Relaxed structures: P-3m1 La2O2S(01-11) on Fd-3m Ge(100)

2 cells of La2O2S(01-11) on 4 of Ge(100), with [2-1-10] along [011]; the film is strained by +3.0% and −1.0% in the plane and −0.2% along its normal. The learned potential PET-MAD placed the film on the substrate, for up to three pairs of terminations. DFT then relaxed up to 6 Å on each side of the interface, with the rest of the substrate held and the rest of the film rigid, and the same atoms of each slab alone.

The interface (64 Ge, 8 H, 24 La, 24 O and 12 S atoms), relaxed in r2SCAN+rVV10:
132
Lattice="4.0008 0 0 0 16.0032 0 0 0 53.76" pbc="T T F"
H 1.194 2.016 6.571
H 2.812 2.007 6.576
H 1.194 6.016 6.571
H 2.812 6.008 6.576
H 1.194 10.017 6.571
H 2.812 10.009 6.576
H 1.194 14.018 6.571
H 2.812 14.01 6.576
Ge 0.005 2.009 7.515
Ge 0.005 6.01 7.515
Ge 0.005 10.011 7.515
Ge 0.005 14.011 7.515
Ge 0.003 0.008 8.893
Ge 0.003 4.009 8.893
Ge 0.003 8.01 8.893
Ge 0.003 12.011 8.893
Ge 2.004 0.005 10.302
Ge 2.004 4.005 10.302
Ge 2.004 8.006 10.302
Ge 2.004 12.007 10.302
Ge 2.001 2.005 11.723
Ge 2.001 6.005 11.723
Ge 2.001 10.006 11.723
Ge 2.001 14.007 11.723
Ge 0 2 13.139
Ge 0 6.001 13.139
Ge 0 10.002 13.139
Ge 0 14.003 13.139
Ge 0 0 14.554
Ge 0 4.001 14.554
Ge 0 8.002 14.554
Ge 0 12.002 14.554
Ge 2 0 15.968
Ge 2 4.001 15.968
Ge 2 8.002 15.968
Ge 2 12.002 15.968
Ge 2 2 17.383
Ge 2 6.001 17.383
Ge 2 10.002 17.383
Ge 2 14.003 17.383
Ge 0 2 18.797
Ge 0 6.001 18.797
Ge 0 10.002 18.797
Ge 0 14.003 18.797
Ge 0 0 20.212
Ge 0 4.001 20.212
Ge 0 8.002 20.212
Ge 0 12.002 20.212
Ge 2 0 21.626
Ge 2 4.001 21.626
Ge 2 8.002 21.626
Ge 2 12.002 21.626
Ge 2 2 23.041
Ge 2 6.001 23.041
Ge 2 10.002 23.041
Ge 2 14.003 23.041
Ge 0.009 1.988 24.45
Ge 3.982 6.012 24.472
Ge 3.992 9.99 24.451
Ge 0.019 14.014 24.472
Ge 3.866 3.983 25.847
Ge 0.135 11.986 25.849
Ge 0.132 0.017 25.908
Ge 3.864 8.019 25.908
Ge 1.844 4.01 27.276
Ge 2.158 12.011 27.277
Ge 2.161 0.069 27.355
Ge 1.834 8.072 27.354
Ge 2.392 6.026 28.613
Ge 1.603 14.025 28.611
Ge 2.559 2.097 28.73
Ge 1.434 10.1 28.729
O 1.219 5.487 30.211
O 2.771 13.489 30.212
La 3.248 4.343 30.874
La 0.737 12.346 30.873
S 1.177 1.994 30.964
S 2.813 9.994 30.962
La 0.984 7.665 31.131
La 3.001 15.668 31.133
O 3.099 6.585 31.986
O 0.889 14.588 31.986
O 3.073 3.864 33.214
O 0.912 11.865 33.213
La 1.063 2.745 33.941
La 2.92 10.747 33.94
S 2.999 0.411 34.075
S 0.985 8.413 34.075
La 3.033 6.074 34.297
La 0.952 14.075 34.296
O 1.039 4.933 35.047
O 2.946 12.934 35.047
O 0.989 2.264 36.292
O 2.989 10.266 36.292
La 2.99 1.132 37.044
La 0.99 9.134 37.044
S 2.991 6.78 37.219
S 0.99 14.782 37.219
La 0.994 4.423 37.398
La 2.994 12.425 37.398
O 2.994 3.291 38.154
O 0.993 11.293 38.154
O 2.989 0.638 39.41
O 0.989 8.64 39.41
La 2.99 7.507 40.162
La 0.99 15.509 40.162
S 0.99 5.154 40.337
S 2.991 13.156 40.337
La 2.994 2.797 40.516
La 0.994 10.798 40.516
O 0.993 1.665 41.272
O 2.994 9.667 41.272
O 2.989 7.013 42.528
O 0.989 15.015 42.528
La 0.988 5.891 43.228
La 2.988 13.893 43.228
S 2.988 3.537 43.428
S 0.988 11.539 43.428
La 0.991 1.194 43.652
La 2.991 9.196 43.652
O 2.992 0.06 44.371
O 0.992 8.061 44.371
O 0.991 5.357 45.52
O 2.991 13.359 45.52
La 2.988 4.298 46.272
La 0.988 12.299 46.272
S 0.989 1.985 46.611
S 2.989 9.986 46.611
La 0.991 7.535 46.688
La 2.991 15.536 46.688
O 2.992 6.437 47.215
O 0.991 14.438 47.215

The strained slab of P-3m1 La2O2S(01-11) alone (24 La, 24 O and 12 S atoms), relaxed in r2SCAN+rVV10:
60
Lattice="4.0008 0 0 0 16.0032 0 0 0 30.24" pbc="T T F"
O 0.982 5.549 6.656
O 2.982 13.551 6.656
La 2.982 4.455 7.192
La 0.982 12.457 7.192
S 0.982 2.004 7.264
S 2.982 10.006 7.264
La 0.982 7.7 7.602
La 2.982 15.702 7.602
O 2.982 6.639 8.352
O 0.982 14.641 8.352
O 2.982 3.91 9.509
O 0.982 11.912 9.509
La 0.982 2.778 10.232
La 2.982 10.78 10.232
S 2.982 0.433 10.453
S 0.982 8.435 10.453
La 2.983 6.093 10.659
La 0.982 14.094 10.659
O 0.982 4.958 11.375
O 2.983 12.96 11.375
O 0.98 2.304 12.628
O 2.981 10.305 12.628
La 2.981 1.171 13.379
La 0.981 9.173 13.379
S 2.982 6.82 13.555
S 0.981 14.821 13.555
La 0.985 4.462 13.734
La 2.986 12.464 13.734
O 2.985 3.33 14.489
O 0.984 11.332 14.489
O 2.981 0.677 15.746
O 0.98 8.679 15.746
La 2.981 7.547 16.497
La 0.981 15.548 16.497
S 0.981 5.193 16.673
S 2.982 13.195 16.673
La 2.986 2.836 16.852
La 0.985 10.838 16.852
O 0.984 1.704 17.608
O 2.985 9.706 17.608
O 2.981 7.053 18.864
O 0.98 15.054 18.864
La 0.979 5.93 19.564
La 2.98 13.932 19.564
S 2.979 3.576 19.764
S 0.979 11.578 19.764
La 0.982 1.234 19.988
La 2.982 9.235 19.988
O 2.983 0.099 20.707
O 0.983 8.101 20.707
O 0.982 5.396 21.856
O 2.982 13.398 21.856
La 2.979 4.337 22.608
La 0.979 12.338 22.608
S 0.98 2.024 22.947
S 2.98 10.025 22.947
La 0.982 7.574 23.023
La 2.982 15.575 23.023
O 2.983 6.476 23.551
O 0.982 14.477 23.551
